Relaxed structures: Cu3Sn with Ni on 6 of 30 Cu sites and Bi on 2 of 10 Sn sites

The cell and atoms relaxed within their starting symmetry. The learned potential PET-MAD chose the sites of any additives.

The crystal (Bi2Cu24Ni6Sn8), relaxed in r2SCAN:
{"group": "Pm", "cell": {"a": 5.476, "b": 4.279, "c": 24.132, "beta": 96.42}, "sites": [["Bi", "1a", 0.9379, 0, 0.8704], ["Bi", "1b", 0.4689, 0.5, 0.929], ["Cu", "1a", 0.0406, 0, 0.0762], ["Cu", "1a", 0.1167, 0, 0.7526], ["Cu", "1a", 0.1256, 0, 0.2663], ["Cu", "1a", 0.2307, 0, 0.9849], ["Cu", "1a", 0.2369, 0, 0.4572], ["Cu", "1a", 0.3122, 0, 0.6459], ["Cu", "1a", 0.3351, 0, 0.1766], ["Cu", "1a", 0.419, 0, 0.8379], ["Cu", "1a", 0.5254, 0, 0.5577], ["Cu", "1a", 0.6455, 0, 0.755], ["Cu", "1a", 0.763, 0, 0.9843], ["Cu", "1a", 0.9396, 0, 0.3673], ["Cu", "1b", 0.0541, 0.5, 0.6232], ["Cu", "1b", 0.1602, 0.5, 0.8151], ["Cu", "1b", 0.2676, 0.5, 0.0487], ["Cu", "1b", 0.4702, 0.5, 0.4325], ["Cu", "1b", 0.5684, 0.5, 0.1519], ["Cu", "1b", 0.6592, 0.5, 0.816], ["Cu", "1b", 0.6808, 0.5, 0.3429], ["Cu", "1b", 0.7572, 0.5, 0.5332], ["Cu", "1b", 0.7845, 0.5, 0.047], ["Cu", "1b", 0.8645, 0.5, 0.725], ["Cu", "1b", 0.8666, 0.5, 0.2422], ["Cu", "1b", 0.9867, 0.5, 0.9612], ["Ni", "1a", 0.0207, 0, 0.5568], ["Ni", "1a", 0.4396, 0, 0.3669], ["Ni", "1a", 0.8318, 0, 0.1758], ["Ni", "1b", 0.3682, 0.5, 0.2429], ["Ni", "1b", 0.5549, 0.5, 0.624], ["Ni", "1b", 0.9732, 0.5, 0.433], ["Sn", "1a", 0.5465, 0, 0.0802], ["Sn", "1a", 0.6259, 0, 0.271], ["Sn", "1a", 0.7409, 0, 0.4612], ["Sn", "1a", 0.8151, 0, 0.6524], ["Sn", "1b", 0.0664, 0.5, 0.149], ["Sn", "1b", 0.1805, 0.5, 0.3384], ["Sn", "1b", 0.2535, 0.5, 0.5292], ["Sn", "1b", 0.3656, 0.5, 0.719]]}
